Relaxed crystal structures

MgIr2P2 (P3221), relaxed in r2SCAN:
{"group": "P3_221", "cell": {"a": 6.364, "c": 7.246}, "sites": [["Mg", "3a", 0.3901, 0, "2/3"], ["Ir", "3a", 0.8452, 0, "2/3"], ["Ir", "3b", 0.4825, 0, "1/6"], ["P", "6c", 0.1039, 0.7645, 0.0461]]}

LiZnP (F-43m), relaxed in r2SCANh:
{"group": "F-43m", "cell": {"a": 5.705}, "sites": [["Li", "4a", 0, 0, 0], ["Zn", "4b", 0.5, 0.5, 0.5], ["P", "4c", 0.25, 0.25, 0.25]]}

CsCdP (P4/nmm), relaxed in r2SCAN:
{"group": "P4/nmm", "origin": 2, "cell": {"a": 4.559, "c": 8.663}, "sites": [["Cs", "2c", 0.25, 0.25, 0.3501], ["Cd", "2a", 0.75, 0.25, 0], ["P", "2c", 0.25, 0.25, 0.8255]]}
